Relaxed structures: I41/amd TaBO4(110) on I4/mmm Ba2PbO4(001)

3 cells of TaBO4(110) on 4 of Ba2PbO4(001), with [1-10] along [010]; the film is strained by +4.8% and −1.7% in the plane and −1.2% along its normal. The learned potential PET-MAD placed the film on the substrate, for up to three pairs of terminations. DFT then relaxed up to 6 Å on each side of the interface, with the rest of the substrate held and the rest of the film rigid, and the same atoms of each slab alone.

The interface (24 B, 24 Ba, 144 O, 12 Pb and 24 Ta atoms), relaxed in r2SCAN+rVV10:
228
Lattice="-8.6206 0 0 -4.3103 -8.6206 0 0 0 50.4" pbc="T T F"
O -8.627 -8.617 6.692
O -4.316 -8.617 6.692
O -8.627 -4.306 6.692
O -4.316 -4.306 6.692
Ba -10.776 -6.468 6.909
Ba -6.466 -6.468 6.909
Ba -6.466 -2.157 6.909
Ba -2.156 -2.157 6.909
Pb -8.623 -8.619 8.819
Pb -4.312 -8.619 8.819
O -8.631 -6.464 8.809
O -4.321 -6.464 8.809
Pb -8.623 -4.309 8.819
O -6.468 -4.315 8.811
Pb -4.312 -4.309 8.819
O -2.158 -4.315 8.811
O -8.631 -2.154 8.809
O -4.321 -2.154 8.809
O -6.468 -0.004 8.811
O -2.158 -0.004 8.811
Ba -10.783 -6.469 10.742
Ba -6.473 -6.469 10.742
Ba -6.473 -2.159 10.742
Ba -2.162 -2.159 10.742
O -8.622 -8.614 10.976
O -4.312 -8.614 10.976
O -8.622 -4.303 10.976
O -4.312 -4.303 10.976
O -10.776 -6.466 13.275
O -6.466 -6.466 13.275
O -6.466 -2.155 13.275
O -2.155 -2.155 13.275
Ba -8.621 -4.31 13.518
Ba -4.31 -4.31 13.518
Ba -4.31 0 13.518
Ba 0 0 13.518
Pb -10.776 -6.466 15.436
O -8.621 -6.466 15.436
Pb -6.466 -6.466 15.436
O -4.31 -6.466 15.436
O -6.465 -4.31 15.436
O -2.155 -4.31 15.436
O -8.621 -2.155 15.436
Pb -6.466 -2.155 15.436
O -4.31 -2.155 15.436
Pb -2.155 -2.155 15.436
O -6.466 0 15.436
O -2.155 0 15.436
Ba -8.621 -4.31 17.353
Ba -4.31 -4.31 17.353
Ba -4.31 0 17.353
Ba 0 0 17.353
O -10.776 -6.466 17.597
O -6.466 -6.466 17.597
O -6.466 -2.155 17.597
O -2.155 -2.155 17.597
O -8.615 -8.264 19.923
O -4.511 -4.467 19.897
O -8.347 -4.382 19.858
O -8.618 -0.122 19.93
Ba -6.416 -6.478 20.137
Ba -6.526 -2.188 20.144
Ba -10.825 -6.529 20.184
Ba -2.119 -2.084 20.174
O -4.355 -2.139 21.648
O -10.724 -4.284 21.802
Pb -8.609 -4.367 21.948
Pb -8.651 -8.593 22.03
O -6.453 -8.607 21.989
Pb -4.314 -4.276 22.013
O -6.476 -0.064 21.974
O -4.295 -6.458 22.114
Pb -8.598 -0.047 22.097
O -8.627 -2.275 22.286
O -6.537 -4.385 22.479
O -8.781 -6.382 22.559
Ba -6.45 -6.733 24.094
O -4.048 -4.015 24.05
O -4.22 -0.333 24.051
O -4.293 -8.56 24.179
Ba -6.211 -2.173 24.189
Ba -2.218 -1.996 24.162
Ba -11.247 -6.399 24.304
O -9.466 -3.351 26.017
O -4.726 -6.169 26.155
O -9.505 -7.425 26.268
O -7.478 -6.022 26.5
O -6.282 -3.693 26.67
O -4.959 -1.637 26.733
O -2.081 -1.004 26.881
B -8.578 -6.609 26.956
Ta -5.676 -5.422 27.471
B -5.585 -2.755 27.475
Ta -9.875 -2.841 27.68
B -1.529 -0.215 27.828
Ta -5.462 -0.074 27.773
O -10.747 -4.46 28.224
O -6.269 -7.606 28.323
O -8.906 -6.775 28.309
O -4.767 -3.696 28.303
O -6.418 -1.792 28.382
O -9.069 -0.931 28.402
O -11.28 -8.055 28.851
O -4.206 -6.024 28.932
O -8.434 -3.267 28.965
O -6.92 -5.256 29.104
O -2.647 -2.297 29.099
O -4.15 -0.38 29.084
B -12.061 -7.013 29.69
Ta -3.377 -4.202 29.708
Ta -7.633 -7.088 29.835
B -7.699 -4.244 29.803
Ta -7.717 -1.342 29.814
B -3.385 -1.386 29.881
O -4.171 -8.069 30.519
O -11.221 -6.078 30.486
O -8.497 -5.234 30.579
O -6.954 -3.212 30.593
O -4.192 -2.339 30.617
O -2.614 -0.343 30.613
O -9.075 -7.524 31.161
O -6.311 -6.661 31.204
O -4.787 -4.657 31.167
O -2.003 -3.789 31.17
O -9.09 -1.784 31.167
O -6.321 -0.875 31.152
B -9.852 -8.528 31.957
Ta -5.543 -8.529 31.957
Ta -9.853 -5.656 31.957
B -5.542 -5.654 31.957
B -9.852 -2.781 31.957
Ta -5.543 -2.782 31.957
O -10.636 -7.537 32.742
O -4.756 -6.644 32.738
O -6.326 -4.664 32.742
O -9.066 -3.77 32.738
O -2.015 -1.79 32.742
O -4.756 -0.896 32.738
O -6.912 -8.08 33.344
O -8.481 -6.101 33.339
O -11.222 -5.207 33.344
O -4.171 -3.227 33.339
O -6.912 -2.333 33.344
O -8.481 -0.353 33.339
Ta -12.007 -7.089 34.125
B -7.699 -7.09 34.125
Ta -7.697 -4.215 34.125
B -3.388 -4.217 34.125
B -7.699 -1.343 34.125
Ta -3.387 -1.342 34.125
O -8.473 -8.081 34.908
O -6.925 -6.101 34.911
O -4.163 -5.207 34.908
O -2.614 -3.228 34.911
O -8.473 -2.334 34.908
O -6.925 -0.354 34.911
O -4.769 -7.538 35.504
O -10.629 -6.644 35.508
O -9.079 -4.665 35.504
O -6.318 -3.771 35.508
O -4.769 -1.791 35.504
O -2.008 -0.897 35.508
Ta -9.853 -8.529 36.291
B -5.542 -8.528 36.291
B -9.852 -5.654 36.291
Ta -5.543 -5.656 36.291
Ta -9.853 -2.782 36.291
B -5.542 -2.781 36.291
O -6.326 -7.537 37.076
O -9.066 -6.644 37.072
O -10.636 -4.664 37.076
O -4.756 -3.77 37.072
O -6.325 -1.79 37.076
O -9.066 -0.896 37.072
O -11.222 -8.08 37.678
O -4.171 -6.101 37.673
O -6.912 -5.207 37.678
O -8.481 -3.227 37.673
O -2.602 -2.333 37.678
O -4.171 -0.353 37.673
B -12.009 -7.09 38.459
Ta -7.697 -7.089 38.459
B -7.699 -4.217 38.459
Ta -3.387 -4.215 38.459
Ta -7.697 -1.342 38.459
B -3.388 -1.343 38.459
O -4.157 -8.088 39.238
O -11.241 -6.093 39.241
O -8.467 -5.215 39.238
O -6.931 -3.219 39.241
O -4.157 -2.341 39.238
O -2.62 -0.345 39.241
O -9.085 -7.539 39.836
O -6.313 -6.641 39.839
O -4.774 -4.666 39.836
O -2.003 -3.768 39.839
O -9.085 -1.792 39.836
O -6.313 -0.894 39.839
B -9.853 -8.526 40.605
Ta -5.543 -8.528 40.629
Ta -9.853 -5.654 40.629
B -5.543 -5.653 40.605
B -9.853 -2.779 40.605
Ta -5.543 -2.781 40.629
O -10.651 -7.531 41.397
O -4.744 -6.65 41.397
O -6.34 -4.657 41.397
O -9.054 -3.776 41.397
O -2.03 -1.784 41.397
O -4.744 -0.903 41.397
O -6.812 -8.023 42.05
O -8.58 -6.16 42.045
O -11.122 -5.149 42.05
O -4.27 -3.286 42.045
O -6.812 -2.275 42.05
O -8.58 -0.413 42.045
Ta -12.008 -7.088 42.731
Ta -7.697 -4.214 42.731
Ta -3.387 -1.341 42.731
B -7.7 -7.087 42.959
B -3.389 -4.214 42.959
B -7.7 -1.34 42.959
O -8.214 -8.305 43.681
O -7.188 -5.871 43.685
O -3.903 -5.431 43.681
O -2.878 -2.998 43.685
O -8.214 -2.558 43.681
O -7.188 -0.124 43.685

The strained slab of I41/amd TaBO4(110) alone (24 B, 96 O and 24 Ta atoms), relaxed in r2SCAN+rVV10:
144
Lattice="-8.6206 0 0 -4.3103 -8.6206 0 0 0 30.72" pbc="T T F"
O -5.239 -5.989 6.659
O -9.903 -4.182 6.805
O -5.557 -0.926 6.779
O -6.301 -3.294 7.071
O -10.603 -6.559 7.217
O -2.049 -1.171 7.304
B -6.063 -2.028 7.467
B -10.354 -5.267 7.569
Ta -5.559 -4.905 7.963
Ta -9.908 -8.158 8.154
Ta -9.945 -2.781 8.16
B -1.485 -0.271 8.209
O -8.701 -6.771 8.635
O -4.223 -3.688 8.569
O -8.939 -0.958 8.658
O -6.249 -7.782 8.797
O -6.36 -1.596 8.772
O -10.531 -4.714 8.869
O -8.426 -3.203 9.334
O -11.299 -7.967 9.43
O -4.235 -6.005 9.427
O -6.911 -5.177 9.379
O -4.175 -0.409 9.396
O -2.496 -2.33 9.594
Ta -7.612 -7.182 10.144
B -3.509 -6.996 10.193
B -7.709 -4.253 10.181
Ta -3.393 -4.269 10.219
B -3.44 -1.357 10.24
Ta -7.68 -1.336 10.218
O -4.226 -8.098 10.94
O -8.487 -5.229 10.937
O -11.299 -6.094 11.03
O -6.944 -3.208 10.964
O -4.216 -2.366 10.959
O -2.667 -0.373 11.044
O -9.089 -7.533 11.547
O -6.298 -6.651 11.573
O -4.794 -4.64 11.588
O -2 -3.801 11.602
O -9.089 -1.795 11.554
O -6.325 -0.894 11.573
B -9.85 -8.536 12.361
Ta -5.541 -8.537 12.361
Ta -9.851 -5.664 12.361
B -5.54 -5.662 12.361
B -9.85 -2.789 12.361
Ta -5.541 -2.79 12.361
O -10.634 -7.545 13.146
O -4.754 -6.652 13.142
O -6.323 -4.672 13.146
O -9.064 -3.778 13.142
O -2.013 -1.798 13.146
O -4.754 -0.905 13.142
O -6.91 -8.088 13.748
O -8.479 -6.109 13.743
O -11.22 -5.215 13.748
O -4.168 -3.235 13.743
O -6.91 -2.341 13.748
O -8.479 -0.362 13.743
Ta -12.005 -7.097 14.529
B -7.697 -7.098 14.529
Ta -7.695 -4.224 14.529
B -3.386 -4.225 14.529
B -7.697 -1.351 14.529
Ta -3.385 -1.35 14.529
O -8.471 -8.089 15.312
O -6.923 -6.109 15.315
O -4.161 -5.215 15.312
O -2.612 -3.236 15.315
O -8.471 -2.342 15.312
O -6.922 -0.362 15.315
O -4.767 -7.546 15.908
O -10.626 -6.652 15.911
O -9.077 -4.673 15.908
O -6.316 -3.779 15.911
O -4.767 -1.799 15.908
O -2.006 -0.905 15.911
Ta -9.851 -8.537 16.695
B -5.54 -8.536 16.695
B -9.85 -5.662 16.695
Ta -5.541 -5.664 16.695
Ta -9.851 -2.79 16.695
B -5.54 -2.789 16.695
O -6.323 -7.545 17.479
O -9.064 -6.652 17.476
O -10.634 -4.672 17.479
O -4.754 -3.778 17.476
O -6.323 -1.798 17.479
O -9.064 -0.905 17.476
O -11.22 -8.088 18.082
O -4.168 -6.109 18.077
O -6.91 -5.215 18.082
O -8.479 -3.235 18.077
O -2.599 -2.341 18.082
O -4.168 -0.362 18.077
B -12.007 -7.098 18.863
Ta -7.695 -7.097 18.863
B -7.697 -4.225 18.863
Ta -3.385 -4.224 18.863
Ta -7.695 -1.35 18.863
B -3.386 -1.351 18.863
O -4.154 -8.096 19.642
O -11.239 -6.101 19.645
O -8.465 -5.223 19.642
O -6.929 -3.227 19.645
O -4.154 -2.349 19.642
O -2.618 -0.354 19.645
O -9.082 -7.547 20.24
O -6.311 -6.65 20.243
O -4.772 -4.674 20.24
O -2.001 -3.776 20.243
O -9.082 -1.8 20.24
O -6.311 -0.902 20.243
B -9.851 -8.534 21.009
Ta -5.541 -8.536 21.033
Ta -9.851 -5.662 21.033
B -5.54 -5.661 21.009
B -9.851 -2.787 21.009
Ta -5.541 -2.789 21.033
O -10.649 -7.539 21.801
O -4.741 -6.658 21.801
O -6.338 -4.665 21.801
O -9.052 -3.784 21.801
O -2.028 -1.792 21.801
O -4.741 -0.911 21.801
O -8.578 -6.168 22.449
O -4.268 -3.294 22.449
O -8.578 -0.421 22.449
O -6.81 -8.031 22.454
O -11.12 -5.157 22.454
O -6.81 -2.284 22.454
Ta -12.006 -7.096 23.135
Ta -7.695 -4.222 23.135
Ta -3.385 -1.349 23.135
B -7.697 -7.095 23.362
B -3.387 -4.222 23.362
B -7.697 -1.348 23.362
O -8.211 -8.313 24.085
O -7.186 -5.88 24.089
O -3.901 -5.439 24.085
O -2.875 -3.006 24.089
O -8.211 -2.566 24.085
O -7.186 -0.132 24.089
